Relaxed structures from a DFT study of the asymmetric 48.6° grain boundary (2 -5 0)/(-14 -1 8) (Σ87) in L12 Al3Sc

They can include metastable forms and reference structures, such as a clean host or a free molecule. Learned potentials proposed many of the starting structures, and made any amorphous part.

A form of the boundary (360 Al and 120 Sc atoms), relaxed in r2SCAN:
480
Lattice="12.2598 0 -0.0109 0 22.0071 -0.007 3.6089 10.5437 31.3097" pbc="T T T"
Al 6.13 0 0
Al 0 11.004 0
Al 4.06 10.987 0.003
Al 8.172 11.01 0.004
Al 2.051 22.007 -0.001
Al 10.181 21.997 0
Al 8.172 17.456 0.346
Sc 6.107 6.448 0.409
Sc 2.048 6.45 0.392
Sc 10.224 6.451 0.384
Al 12.257 17.449 0.387
Al 4.094 17.455 0.354
Al 6.144 12.899 0.746
Al 4.098 1.894 0.783
Al 8.164 1.903 0.781
Al 12.259 1.889 0.763
Al 2.048 12.907 0.761
Al 10.217 12.896 0.751
Al 8.162 8.347 1.143
Sc 6.122 19.348 1.128
Sc 2.049 19.351 1.124
Sc 10.212 19.351 1.103
Al 4.068 8.357 1.184
Al 12.274 8.356 1.177
Al 2.046 3.787 1.532
Al 10.212 3.792 1.522
Al 4.097 14.797 1.507
Al 8.189 14.793 1.505
Al 12.26 14.761 1.481
Al 6.132 3.784 1.552
Sc 6.119 10.248 1.921
Sc 10.224 10.245 1.899
Sc 2.037 10.27 1.925
Al 4.09 21.242 1.881
Al 8.168 21.235 1.907
Al 12.253 21.229 1.912
Al 6.131 16.682 2.24
Al 4.073 5.698 2.331
Al 8.166 5.688 2.276
Al 12.273 5.704 2.277
Al 2.072 16.697 2.287
Al 10.19 16.717 2.314
Al 4.089 12.154 2.629
Sc 2.049 1.112 2.673
Sc 6.126 1.13 2.696
Sc 10.206 1.131 2.66
Al 8.19 12.144 2.672
Al 12.253 12.154 2.661
Al 10.225 7.604 3.009
Al 8.197 18.543 2.999
Al 4.057 18.574 3.043
Al 12.251 18.582 3.032
Al 2.062 7.616 3.116
Al 6.084 7.6 3.077
Al 12.258 3.022 3.408
Sc 2.038 14.045 3.438
Sc 6.192 14.054 3.4
Sc 10.201 14.073 3.429
Al 4.086 3.014 3.485
Al 8.179 3.037 3.462
Al 8.158 9.501 3.794
Al 12.301 9.537 3.844
Al 2.062 20.428 3.788
Al 10.191 20.431 3.805
Al 6.101 20.489 3.814
Al 4.01 9.534 3.904
Al 12.27 16.013 3.889
Sc 2.042 4.883 4.161
Sc 6.119 4.937 4.187
Sc 10.239 4.96 4.151
Al 4.073 15.91 4.165
Al 8.184 15.941 4.238
Al 6.125 11.414 4.546
Al 10.194 11.449 4.604
Al 4.097 22.349 4.601
Al 8.189 22.385 4.568
Al 12.218 22.37 4.552
Al 2.021 11.44 4.679
Al 8.177 6.847 4.848
Sc 6.074 17.823 4.833
Al 12.277 6.864 4.896
Al 4.027 6.831 5.125
Sc 2.012 17.755 5.116
Al 4.189 13.224 5.155
Sc 10.376 17.682 5.224
Al 2.005 2.246 5.338
Al 10.254 2.259 5.341
Al 12.181 13.175 5.273
Al 6.135 2.331 5.402
Al 8.142 19.686 5.431
Al 8.271 13.35 5.514
Al 12.233 19.811 5.455
Sc 10.276 8.75 5.597
Sc 6.021 8.789 5.691
Al 4.121 19.694 5.753
Al 12.236 4.123 6.015
Sc 1.972 8.787 5.955
Al 5.959 15.244 6.049
Al 8.234 4.271 6.085
Al 8.117 10.766 6.336
Al 4.171 4.162 6.411
Al 12.582 15.572 6.361
Sc 2.013 21.482 6.387
Sc 6.225 21.624 6.547
Al 12.099 10.81 6.598
Sc 10.073 21.449 6.631
Al 1.812 5.991 6.719
Al 7.97 17.083 6.744
Al 6.254 6.077 6.826
Al 3.968 10.758 6.834
Al 10.376 6.137 6.893
Al 9.955 15.068 6.907
Al 4.324 17.242 6.997
Al 8.278 23.787 7.038
Sc 2.26 13.364 7.055
Al 3.903 23.442 7.099
Al 12.235 23.39 7.138
Sc 6.023 12.619 7.203
Al 8.149 7.882 7.265
Al 12.516 18.288 7.496
Al 11.913 8.275 8.004
Al 11.887 13.162 8.031
Al 7.989 19.647 7.986
Sc 1.769 3.421 8.111
Sc 10.508 3.403 8.177
Al 9.682 9.841 8.186
Al 7.417 14.873 8.177
Al 2.289 16.266 8.159
Al 5.965 24.28 8.182
Sc 3.901 6.767 8.325
Al 9.972 17.857 8.355
Al 5.351 19.346 8.39
Al 8.395 5.441 8.513
Al 12.379 20.907 8.536
Al 1.726 11.046 8.644
Sc 6.63 9.861 8.725
Al 4.497 14.577 8.727
Sc 9.192 12.726 8.798
Al 7.94 22.214 8.994
Al 2.207 22.577 8.951
Sc 11.923 15.882 9.147
Al 5.829 4.859 9.196
Al 1.18 6.286 9.289
Al 7.227 17.417 9.319
Sc 2.453 19.098 9.26
Al 3.858 9.391 9.493
Al 9.982 20.491 9.577
Al 11.424 10.965 9.742
Sc 5.044 21.964 9.695
Al 8.528 7.917 9.757
Al 1.74 13.945 9.816
Al 12.317 23.675 9.829
Al 6.635 12.432 9.94
Al 4.517 17.059 9.941
Al 9.283 15.498 10.048
Sc 7.879 25.029 10.008
Al 3.233 4.55 10.194
Sc 10.676 6.091 10.151
Al 12 18.6 10.269
Al 5.877 7.557 10.356
Sc 13.396 8.977 10.47
Sc 3.856 12.112 10.472
Al 7.212 20.054 10.549
Al 8.628 10.588 10.696
Al 9.914 23.1 10.664
Al 12.697 4.14 10.833
Al 11.287 13.583 10.788
Sc 6.547 15.141 10.928
Al 1.797 16.677 10.947
Al 5.175 24.62 10.877
Al 2.626 21.354 11.054
Al 7.928 5.651 11.19
Al 3.172 7.16 11.183
Sc 9.307 18.165 11.231
Al 4.585 19.595 11.263
Al 10.648 8.708 11.354
Al 5.859 10.217 11.481
Al 13.404 11.703 11.547
Sc 12.041 21.227 11.503
Al 7.211 22.723 11.629
Sc 2.435 24.159 11.628
Al 8.619 13.231 11.703
Al 3.82 14.752 11.704
Al 10.022 25.735 11.746
Sc 5.217 5.28 12.032
Al 11.337 16.281 11.953
Al 12.693 6.771 12.09
Al 6.581 17.764 12.108
Al 1.741 19.19 12.217
Al 3.174 9.84 12.312
Sc 7.897 8.325 12.365
Al 9.294 20.834 12.36
Sc 10.667 11.344 12.532
Al 4.564 22.369 12.543
Al 5.855 12.859 12.565
Al 11.995 23.87 12.629
Sc 13.379 14.386 12.654
Al 8.612 15.882 12.841
Al 7.233 25.366 12.759
Al 2.469 4.872 12.853
Sc 3.84 17.378 12.92
Al 9.979 6.407 12.993
Al 5.172 7.941 13.117
Al 11.325 18.928 13.121
Al 12.706 9.453 13.243
Sc 6.564 20.419 13.273
Al 7.916 10.985 13.401
Al 3.167 12.493 13.424
Al 1.758 21.986 13.471
Sc 9.281 23.487 13.502
Al 10.66 14.013 13.606
Al 4.493 24.984 13.641
Al 5.866 15.504 13.712
Sc 12.015 26.518 13.729
Al 7.229 6.031 13.927
Al 13.374 17.006 13.879
Sc 2.464 7.547 13.994
Al 8.607 18.535 14.022
Al 9.987 9.066 14.149
Al 3.812 20.045 14.102
Sc 5.191 10.591 14.262
Al 11.32 21.58 14.273
Al 12.715 12.125 14.364
Al 6.558 23.087 14.416
Sc 7.921 13.63 14.502
Al 1.794 24.615 14.502
Al 3.151 15.13 14.598
Al 9.293 26.144 14.612
Al 4.499 5.644 14.784
Sc 10.652 16.656 14.781
Al 12.015 7.168 14.898
Al 5.865 18.149 14.893
Sc 13.359 19.667 15.043
Al 7.226 8.692 15.059
Al 2.477 10.216 15.1
Al 8.612 21.184 15.154
Al 9.977 11.746 15.279
Sc 3.823 22.698 15.31
Al 5.19 13.244 15.379
Al 11.342 24.235 15.397
Al 12.69 14.758 15.527
Sc 6.558 25.753 15.529
Al 14.05 27.274 15.64
Al 7.92 16.27 15.658
Sc 9.283 6.788 15.787
Al 3.15 17.783 15.79
Al 4.499 8.305 15.919
Al 10.651 19.297 15.937
Sc 12.018 9.842 16.006
Al 5.864 20.795 16.037
Al 7.228 11.357 16.162
Al 13.364 22.325 16.216
Sc 2.482 12.874 16.273
Al 8.614 23.849 16.258
Al 9.976 14.392 16.424
Al 3.826 25.373 16.418
Sc 5.188 15.885 16.535
Al 11.341 26.897 16.533
Al 6.548 6.397 16.705
Al 12.69 17.411 16.718
Al 14.046 7.926 16.815
Sc 7.92 18.91 16.814
Al 9.283 9.453 16.9
Al 4.521 10.96 17.044
Al 3.126 20.416 16.953
Sc 10.65 21.95 17.054
Al 12.029 12.495 17.214
Al 5.853 23.475 17.167
Al 7.234 14.006 17.294
Sc 13.376 24.993 17.323
Al 2.467 15.535 17.437
Al 8.612 26.51 17.389
Sc 3.826 6.023 17.587
Al 9.974 17.037 17.605
Al 11.348 7.557 17.676
Al 5.181 18.528 17.711
Sc 6.56 9.053 17.815
Al 14.082 10.555 17.845
Al 12.674 20.047 17.893
Al 7.925 21.555 17.915
Sc 9.276 12.122 18.044
Al 3.134 23.087 18.074
Al 4.516 13.612 18.195
Al 10.669 24.599 18.2
Al 5.862 26.133 18.323
Sc 12.001 15.163 18.396
Al 7.229 16.658 18.475
Al 13.372 27.669 18.463
Al 8.608 7.175 18.557
Al 3.846 8.671 18.687
Sc 2.461 18.154 18.662
Al 11.277 10.172 18.773
Al 9.986 19.681 18.752
Sc 5.174 21.197 18.784
Al 6.547 11.706 18.956
Al 12.667 22.701 19.004
Sc 7.943 24.216 18.951
Al 14.1 13.351 19.099
Al 9.26 14.777 19.208
Al 3.148 25.77 19.226
Sc 10.624 27.261 19.284
Al 4.504 16.259 19.363
Al 5.819 6.805 19.57
Al 12.021 17.789 19.613
Al 7.222 19.31 19.613
Sc 13.405 8.382 19.688
Al 8.63 9.818 19.688
Sc 3.799 11.314 19.813
Al 2.436 20.838 19.77
Al 9.981 22.324 19.835
Al 5.193 23.833 19.963
Al 11.255 12.946 20.054
Sc 6.533 14.375 20.085
Al 12.669 25.381 20.133
Al 7.912 26.89 20.127
Al 13.214 11.187 20.263
Al 10.666 7.921 20.439
Al 14.044 15.864 20.369
Sc 9.294 17.4 20.388
Al 4.554 18.957 20.528
Al 3.143 28.4 20.483
Al 7.213 21.953 20.62
Al 5.926 9.441 20.653
Al 8.629 12.487 20.768
Sc 11.984 20.429 20.844
Sc 2.445 23.564 20.846
Al 3.841 13.94 21.047
Al 9.963 24.984 20.96
Al 12.608 27.991 21.123
Sc 5.164 26.45 21.166
Sc 7.962 7.512 21.308
Al 6.558 17.043 21.269
Al 11.324 15.482 21.375
Al 9.206 20.108 21.376
Al 3.523 8.866 21.487
Al 14.101 18.596 21.5
Sc 10.797 10.577 21.621
Al 4.417 21.576 21.574
Al 7.313 24.623 21.559
Al 5.859 12.05 21.739
Al 11.983 23.15 21.823
Al 8.614 15.124 21.997
Al 14.66 26.255 22.028
Sc 13.387 13.443 22.056
Al 10.011 27.681 22.12
Sc 3.918 16.659 22.169
Al 7.901 10.327 22.323
Al 13.633 9.964 22.366
Sc 6.649 19.814 22.518
Al 11.344 17.964 22.589
Sc 9.211 22.68 22.592
Al 14.115 21.495 22.673
Al 3.462 11.634 22.781
Al 7.446 27.1 22.803
Al 10.49 13.194 22.926
Al 5.869 14.684 22.961
Sc 11.94 25.774 22.992
Al 9.876 8.261 23.134
Al 8.424 17.667 23.139
Al 6.158 22.7 23.13
Sc 5.333 29.138 23.139
Al 13.552 16.275 23.157
Sc 14.072 29.12 23.205
Al 7.852 12.893 23.33
Al 3.954 19.379 23.285
Al 3.928 24.266 23.312
Al 3.325 14.252 23.82
Sc 9.818 19.922 24.113
Al 7.691 24.659 24.051
Al 11.938 9.099 24.217
Al 3.606 9.151 24.179
Al 7.563 8.754 24.279
Al 11.517 15.299 24.319
Sc 13.581 19.177 24.261
Al 5.886 17.473 24.409
Al 5.465 26.404 24.423
Al 11.873 21.783 24.482
Al 9.587 26.464 24.49
Al 7.871 15.458 24.572
Al 14.028 26.55 24.597
Sc 5.768 11.091 24.685
Al 3.741 21.731 24.719
Sc 9.615 10.916 24.769
Sc 13.827 11.059 24.929
Al 11.67 28.379 24.905
Al 3.259 16.969 24.955
Al 7.723 21.775 24.98
Al 7.607 28.269 25.232
Al 9.882 17.296 25.267
Al 3.604 28.418 25.301
Sc 13.869 23.754 25.361
Al 11.72 12.847 25.563
Sc 9.82 23.752 25.626
Sc 5.564 23.791 25.719
Al 7.569 19.191 25.803
Al 3.608 12.73 25.861
Al 7.698 12.855 25.885
Al 9.706 30.21 25.915
Al 3.66 19.366 26.044
Al 5.587 30.282 25.975
Al 13.836 30.295 25.979
Sc 5.464 14.859 26.092
Sc 13.829 14.786 26.201
Al 11.651 19.317 26.161
Al 11.814 25.71 26.191
Al 3.564 25.676 26.421
Sc 9.767 14.717 26.483
Al 7.664 25.694 26.468
Al 13.819 21.101 26.637
Al 7.652 10.156 26.748
Al 11.744 10.191 26.715
Al 5.647 21.092 26.713
Al 3.623 10.17 26.765
Al 9.715 21.127 26.77
Al 7.657 16.6 27.078
Sc 9.722 27.604 27.129
Al 11.768 16.631 27.151
Sc 5.601 27.581 27.165
Sc 13.798 27.657 27.155
Al 3.571 16.527 27.427
Al 11.831 23.007 27.412
Al 5.65 12.11 27.512
Al 9.74 12.051 27.502
Al 13.779 12.113 27.529
Al 3.54 23.003 27.472
Al 7.683 23.04 27.523
Al 11.755 29.526 27.831
Sc 5.639 18.468 27.887
Sc 9.649 18.487 27.917
Sc 13.803 18.495 27.878
Al 3.582 29.519 27.908
Al 7.662 29.504 27.854
Al 9.757 24.941 28.239
Al 13.779 24.924 28.2
Al 3.59 13.958 28.284
Al 7.643 13.997 28.318
Al 11.784 13.967 28.273
Al 5.616 24.936 28.308
Al 7.65 20.397 28.644
Sc 9.714 31.41 28.62
Sc 13.792 31.429 28.643
Al 3.588 20.387 28.655
Al 11.752 20.387 28.687
Sc 5.634 31.41 28.656
Al 5.651 15.824 29.002
Al 13.769 15.844 29.029
Al 3.568 26.837 29.039
Al 11.768 26.843 28.985
Al 7.675 26.853 29.04
Al 9.71 15.859 29.077
Al 3.588 11.312 29.404
Al 7.673 11.305 29.409
Al 11.751 11.299 29.435
Sc 5.617 22.295 29.417
Sc 9.722 22.292 29.395
Sc 13.804 22.271 29.392
Al 7.652 17.747 29.811
Al 11.744 17.744 29.809
Al 3.581 17.78 29.835
Al 5.629 28.749 29.794
Al 9.709 28.757 29.764
Al 13.795 28.754 29.784
Al 3.566 24.185 30.139
Al 11.773 24.183 30.132
Sc 5.629 13.19 30.213
Sc 9.718 13.193 30.188
Sc 13.791 13.189 30.192
Al 7.678 24.193 30.174
Al 7.677 30.638 30.535
Al 11.743 30.647 30.534
Al 5.624 19.644 30.565
Al 9.697 19.641 30.57
Al 13.793 19.634 30.555
Al 3.582 30.651 30.553
Al 3.583 15.092 30.93
Sc 5.617 26.09 30.932
Sc 9.734 26.093 30.907
Sc 13.793 26.09 30.924
Al 7.669 15.085 30.971
Al 11.747 15.086 30.962
